Relaxed structures from a DFT study of C on N's site next to a vacancy of N in BN (F-43m)

They can include metastable forms, forms that only their symmetry keeps from distorting, and reference structures, such as a clean host or a free molecule. Many lattices were held, and may come from another functional. Learned potentials proposed many of the starting structures, and made any amorphous part.

A supercell with the defect (108 B, 1 C and 106 N atoms), relaxed in r2SCAN:
215
Lattice="0 10.8294 0 -10.8294 0 0 0 0 10.8294" pbc="T T T"
B -9.023 1.802 0.001
B -5.416 1.805 0
B -7.219 3.609 0
B -3.61 3.61 0
B -5.411 5.412 0.004
B -1.804 5.416 0
B -7.19 7.191 0.016
B -3.609 7.219 0
B -1.802 9.023 0.001
B -10.825 10.825 0.002
B -9.118 9.119 0.101
N -9.927 0.916 0.918
N -6.318 0.899 0.902
N -2.711 0.903 0.903
N -8.12 2.711 0.904
N -4.513 2.708 0.902
N -0.903 2.711 0.903
N -9.924 4.517 0.9
N -6.317 4.515 0.902
N -2.708 4.513 0.902
N -8.123 6.333 0.887
N -4.515 6.317 0.902
N -0.899 6.318 0.902
N -9.918 8.113 0.914
N -6.333 8.123 0.887
N -2.711 8.12 0.904
N -8.113 9.918 0.914
N -4.517 9.924 0.9
N -0.916 9.926 0.918
B -9.033 0.015 1.815
B -5.416 -0.001 1.804
B -10.827 1.808 1.807
B -7.22 1.806 1.804
B -3.609 1.804 1.804
B -9.023 3.611 1.804
B -5.413 3.609 1.805
B -1.804 3.61 1.804
B -7.215 5.414 1.805
B -3.609 5.414 1.805
B 0.001 5.416 1.804
B -9.025 7.222 1.81
B -5.414 7.215 1.805
B -1.805 7.22 1.804
B -7.221 9.025 1.81
B -3.611 9.024 1.804
B -0.015 9.033 1.815
B -1.808 10.827 1.807
N -8.12 0.905 2.712
N -4.514 0.902 2.707
N -0.904 0.904 2.711
N -9.926 2.713 2.711
N -6.317 2.708 2.707
N -2.708 2.708 2.707
N -8.121 4.517 2.705
N -4.513 4.513 2.707
N -0.902 4.514 2.707
N -9.924 6.316 2.708
N -6.318 6.318 2.705
N -2.708 6.317 2.707
N -8.121 8.121 2.71
N -4.517 8.121 2.705
N -0.905 8.121 2.712
N -9.929 9.929 2.712
N -6.316 9.924 2.708
N -2.713 9.926 2.711
B -7.219 0 3.611
B -3.611 0 3.61
B -0.003 0.003 3.613
B -9.025 1.808 3.613
B -5.414 1.805 3.609
B -1.805 1.805 3.61
B -7.219 3.61 3.609
B -3.609 3.609 3.609
B 0 3.611 3.61
B -9.024 5.415 3.61
B -5.414 5.414 3.61
B -1.805 5.414 3.609
B -7.22 7.22 3.611
B -3.61 7.219 3.609
B 0 7.22 3.611
B -9.025 9.026 3.612
B -5.415 9.025 3.61
B -1.808 9.025 3.612
N -9.927 0.903 4.515
N -6.316 0.903 4.512
N -2.709 0.903 4.512
N -8.121 2.709 4.513
N -4.513 2.708 4.512
N -0.903 2.709 4.512
N -9.926 4.513 4.511
N -6.317 4.513 4.512
N -2.708 4.513 4.512
N -8.121 6.316 4.512
N -4.513 6.317 4.512
N -0.903 6.316 4.512
N -9.926 8.121 4.513
N -6.316 8.121 4.512
N -2.709 8.121 4.513
N -8.121 9.926 4.513
N -4.513 9.926 4.511
N -0.903 9.927 4.515
B -5.412 0.001 5.412
B -1.805 0.001 5.416
B -7.219 1.805 5.415
B -3.609 1.805 5.414
B -0.001 1.805 5.416
B -9.026 3.61 5.413
B -5.414 3.61 5.415
B -1.805 3.609 5.414
B -7.219 5.415 5.414
B -3.609 5.414 5.415
B -0.001 5.412 5.412
B -9.023 7.219 5.412
B -5.414 7.22 5.414
B -1.804 7.219 5.415
B -10.828 9.025 5.418
B -7.218 9.024 5.412
B -3.609 9.026 5.413
B -9.025 10.828 5.418
N -8.12 0.9 6.318
N -4.512 0.903 6.316
N -0.903 0.903 6.316
N -9.926 2.711 6.314
N -6.317 2.708 6.317
N -2.708 2.708 6.316
N -8.121 4.513 6.317
N -4.513 4.513 6.317
N -0.903 4.512 6.316
N -9.926 6.312 6.313
N -6.317 6.318 6.318
N -2.708 6.317 6.317
N -8.119 8.119 6.314
N -4.513 8.121 6.317
N -0.901 8.12 6.318
N -9.924 9.924 6.321
N -6.312 9.926 6.313
N -2.711 9.926 6.314
B -10.828 -0.001 7.227
B -7.213 -0.001 7.214
B -3.607 0.002 7.218
B -9.028 1.804 7.221
B -5.413 1.806 7.219
B -1.804 1.804 7.219
B -7.22 3.609 7.221
B -3.61 3.61 7.219
B -0.002 3.607 7.218
B -9.03 5.407 7.212
B -5.415 5.415 7.22
B -1.806 5.414 7.219
B -7.22 7.22 7.214
B -3.608 7.22 7.221
B 0.001 7.213 7.214
B -9.02 9.02 7.222
B -5.407 9.03 7.211
B -1.804 9.029 7.221
N -9.923 0.912 8.111
N -6.315 0.902 8.121
N -2.709 0.903 8.121
N -8.12 2.709 8.122
N -4.513 2.709 8.122
N -0.903 2.709 8.121
N -9.926 4.513 8.122
N -6.318 4.515 8.123
N -2.709 4.513 8.122
N -8.118 6.323 8.128
N -4.515 6.318 8.123
N -0.902 6.315 8.121
N -9.911 8.105 8.12
N -6.323 8.118 8.128
N -2.709 8.12 8.122
N -8.105 9.911 8.12
N -4.513 9.926 8.122
N -0.912 9.923 8.111
B -5.412 0.004 9.018
B -10.828 1.798 9.024
B -7.219 1.807 9.029
B -3.609 1.805 9.023
B -9.024 3.606 9.025
B -5.414 3.61 9.025
B -1.805 3.609 9.023
B -7.22 5.412 9.025
B -3.61 5.415 9.025
B -0.004 5.412 9.018
B -9.06 7.173 8.97
B -5.412 7.221 9.025
B -1.807 7.219 9.029
B -10.827 9.025 9.034
B -3.606 9.025 9.025
B -7.173 9.061 8.97
B -9.024 10.827 9.034
B -1.798 10.828 9.024
N -8.107 0.915 9.928
N -4.516 0.899 9.926
N -0.911 0.911 9.927
N -9.926 2.707 9.927
N -6.313 2.712 9.927
N -2.711 2.711 9.926
N -8.121 4.514 9.926
N -4.515 4.515 9.927
N -0.9 4.516 9.926
N -9.91 6.334 9.926
N -6.327 6.327 9.923
N -2.712 6.313 9.927
N -4.514 8.121 9.926
N -0.915 8.107 9.928
C -9.909 9.909 9.92
N -6.334 9.91 9.926
N -2.708 9.926 9.927
B -7.23 0.002 10.826
B -1.804 1.804 10.826
B -10.827 3.608 10.828
B -9.022 5.417 10.826
B -0.002 7.231 10.826
B -5.417 9.022 10.826
B -3.608 10.828 10.828
